Relaxed surfaces of Cu4B4Se7Te (P1)

Miller indices refer to the conventional cell with roughly a = 7.5 Å, b = 6.0 Å, c = 6.2 Å, alpha = 90.0°, beta = 90.8°, gamma = 90.0°. A slab's termination, or an adsorbate's site, needn't be the most stable one. Unless it was free, the lattice is the bulk crystal's, which may come from another functional.

A (100) slab (8 B, 8 Cu, 14 Se and 2 Te atoms), relaxed in r2SCAN with the first 15 atoms held:
32
Lattice="6.0321 0 0 0.0017 6.2389 0 0 0 27.6073" pbc="T T F"
Se 2.067 0.279 10.888
B 5.981 0.294 11.036
Cu 3.023 2.461 11.028
Se 5.388 2.334 11.168
Se 5.371 5.44 12.711
Cu 3.026 5.51 12.774
B 5.979 3.42 12.864
Se 2.062 3.372 13.021
Se 5.078 2.683 14.586
Cu 5.851 0.441 14.755
Te 2.307 0.511 14.845
B 2.963 2.686 14.756
Se 2.368 3.631 16.509
Cu 6.026 3.508 16.631
B 2.96 5.621 16.684
Se 5 3.059 6.885
Te 2.373 0.628 7.313
B 3.37 2.588 7.775
Cu 6.001 1.186 7.851
Cu 5.943 3.529 9.079
Se 2.341 3.728 9.063
B 2.959 5.718 9.208
Se 5.104 5.805 9.32
Se 5.091 5.692 16.757
Se 2.103 0.168 18.382
B 6.001 0.186 18.464
Se 5.342 2.205 18.613
Cu 2.927 2.443 18.588
B 0.322 3.474 19.799
Cu 3.145 4.818 19.797
Se 5.441 5.275 20.115
Se 1.949 3.043 20.721

A (100) slab (8 B, 8 Cu, 14 Se and 2 Te atoms), relaxed in r2SCAN with the first 15 atoms held:
32
Lattice="6.0321 0 0 0.0017 6.2389 0 0 0 27.6159" pbc="T T F"
Cu 5.848 0.524 10.997
B 2.96 2.769 10.998
Te 2.304 0.593 11.087
Se 2.366 3.714 12.751
Cu 6.023 3.591 12.873
B 2.957 5.703 12.926
Se 5.08 5.785 13.03
Se 2.067 0.279 14.586
B 5.981 0.294 14.733
Cu 3.023 2.461 14.725
Se 5.388 2.334 14.866
Se 5.371 5.44 16.409
Cu 3.026 5.51 16.472
B 5.979 3.42 16.562
Se 2.062 3.372 16.719
Se 1.928 0.123 6.791
Se 5.417 2.315 7.494
B 0.314 0.514 7.752
Cu 3.114 1.85 7.848
Se 5.329 5.478 8.931
Cu 2.925 5.687 8.875
B 5.987 3.473 9.14
Se 2.089 3.463 9.255
Se 5.082 2.757 10.866
Se 5.118 2.671 18.288
B 2.989 2.69 18.44
Cu 5.777 0.325 18.589
Te 2.276 0.537 18.599
Cu 0.167 4.183 19.771
B 3.4 5.469 19.948
Se 2.466 3.688 20.174
Se 5.042 5.934 20.809

A (001) slab (8 B, 8 Cu, 14 Se and 2 Te atoms), relaxed in r2SCAN with the first 16 atoms held:
32
Lattice="6.0321 0 0 -0.0027 7.4563 0 0 0 24.9542" pbc="T T F"
Cu 3.021 4.83 10.323
Se 5.366 4.892 10.252
B 2.954 0.921 10.477
Se 5.077 0.819 10.56
B 5.977 6.58 11.327
Se 2.063 6.727 11.311
Cu 5.847 2.862 11.515
Te 2.303 2.773 11.586
Se 5.384 6.47 13.369
Cu 3.019 6.612 13.493
B 2.959 2.886 13.76
Se 5.074 3.057 13.756
Se 2.058 4.628 14.427
B 5.975 4.786 14.473
Cu 6.022 1.02 14.603
Se 2.365 1.144 14.724
Se 5.577 6.42 7.034
Se 5.039 3.069 7.544
Cu 3.398 6.738 7.74
Se 2.081 4.727 8.009
B 3.17 3.094 8.173
B 5.93 4.85 8.234
Cu 5.929 0.947 8.317
Se 2.322 1.265 8.507
Se 5.307 5.129 16.409
B 2.909 1.115 16.747
Cu 2.898 4.817 16.657
B 0.151 6.92 16.765
Se 5.081 1.075 16.903
Cu 0.241 3.135 17.31
Se 1.992 6.86 17.479
Te 2.542 2.822 18.157

A (10-1) slab (12 B, 12 Cu, 21 Se and 3 Te atoms), relaxed in r2SCAN with the first 16 atoms held:
48
Lattice="6.0321 0 0 -0.0044 9.6689 0 0 0 27.8159" pbc="T T F"
Te 2.302 1.649 11.941
Cu 5.845 1.763 11.944
Cu 3.019 4.035 12.303
Se 5.364 4.128 12.289
Cu 6.016 8.032 13.115
Se 2.359 8.048 13.287
B 2.958 0.332 13.675
Se 5.073 0.465 13.781
B 5.976 4.724 14.199
Se 2.062 4.847 14.282
Se 5.072 6.514 14.707
B 2.95 6.646 14.71
Se 2.057 1.233 15.309
B 5.973 1.324 15.446
Se 5.383 3.323 15.688
Cu 3.018 3.351 15.875
Te 2.253 5.432 6.92
Se 5.442 8.394 7.441
Cu 5.932 6.146 7.534
Cu 3.329 7.513 7.754
Se 2.4 2.347 8.44
B 2.845 4.338 8.815
Cu 0.148 2.495 8.946
Se 5.031 4.509 8.972
B 5.964 8.672 9.36
Se 2.089 8.821 9.374
B 2.951 0.951 9.866
Se 5.053 0.773 9.968
Se 2.043 5.217 10.518
B 5.969 5.339 10.64
Se 5.387 7.311 10.915
Cu 3.01 7.352 10.995
Te 2.356 7.459 16.756
Cu 5.88 7.357 17.002
Se 5.346 0.195 17.079
Cu 3.025 0.675 17.428
Cu 5.965 3.865 17.934
Se 2.261 4.054 17.98
B 2.893 6.008 18.408
Se 4.937 5.851 18.643
B 3.137 2.399 18.687
B 5.89 0.805 18.989
B 0.084 7.356 19.194
Se 1.863 1.047 19.563
Se 4.922 2.503 19.597
Cu 3.041 8.742 19.687
Se 1.857 6.749 20.018
Se 5.308 8.89 20.198

A (20-1) slab (16 B, 16 Cu, 28 Se and 4 Te atoms), relaxed in r2SCAN with the first 32 atoms held:
64
Lattice="6.0321 0 0 -0.0061 14.4647 0 0 0 25.4278" pbc="T T F"
Se 2.055 4.645 10.346
Te 2.302 0.811 10.524
B 5.972 4.684 10.505
B 5.974 8.306 10.461
Cu 6.014 11.786 10.539
Cu 5.845 0.917 10.565
Se 2.06 8.395 10.58
Se 2.357 11.743 10.706
Se 5.381 6.489 11.399
Se 5.071 9.825 11.535
Cu 3.016 6.453 11.584
B 2.948 9.948 11.582
Cu 3.019 2.941 11.66
Se 5.364 3.033 11.677
B 2.952 13.457 11.721
Se 5.067 13.547 11.866
Se 2.051 13.763 13.562
B 5.976 2.96 13.677
Te 2.297 9.929 13.74
B 5.967 13.803 13.721
Se 2.062 3.048 13.796
Cu 6.016 6.439 13.754
Cu 5.841 10.035 13.781
Se 2.359 6.397 13.922
Se 5.383 1.143 14.615
Cu 3.018 1.107 14.8
Se 5.072 4.479 14.751
B 2.95 4.602 14.798
B 2.953 8.111 14.937
Cu 3.015 12.059 14.875
Se 5.36 12.151 14.893
Se 5.068 8.201 15.082
Te 2.528 5.976 6.927
Se 1.98 9.985 6.994
Se 1.983 13.702 7.31
Se 2.469 2.593 7.462
Cu 0.255 6.436 7.763
B 0.313 10.071 7.863
B 0.123 13.497 7.938
Cu 0.223 2.592 8.039
Se 5.046 0.63 8.227
Se 5.27 11.754 8.208
Cu 2.824 8.117 8.28
B 2.879 0.785 8.371
Cu 2.878 11.73 8.352
B 2.944 4.384 8.468
Se 5.304 8.438 8.486
Se 5.109 4.515 8.653
Se 2.1 8.306 16.787
B 5.964 8.435 16.946
B 5.915 12.092 16.871
Cu 5.932 1.156 16.97
Te 2.204 4.509 16.983
Se 2.297 1.067 17.137
Cu 5.653 4.911 17.169
Se 2.036 12.204 17.151
Cu 3.249 10.255 17.269
B 3.171 13.788 17.359
B 3.366 2.706 17.573
Cu 3.457 6.496 17.681
Se 5.487 10.301 17.833
Se 5.039 13.615 17.969
Se 5.572 7.029 18.343
Se 5.058 2.876 18.376
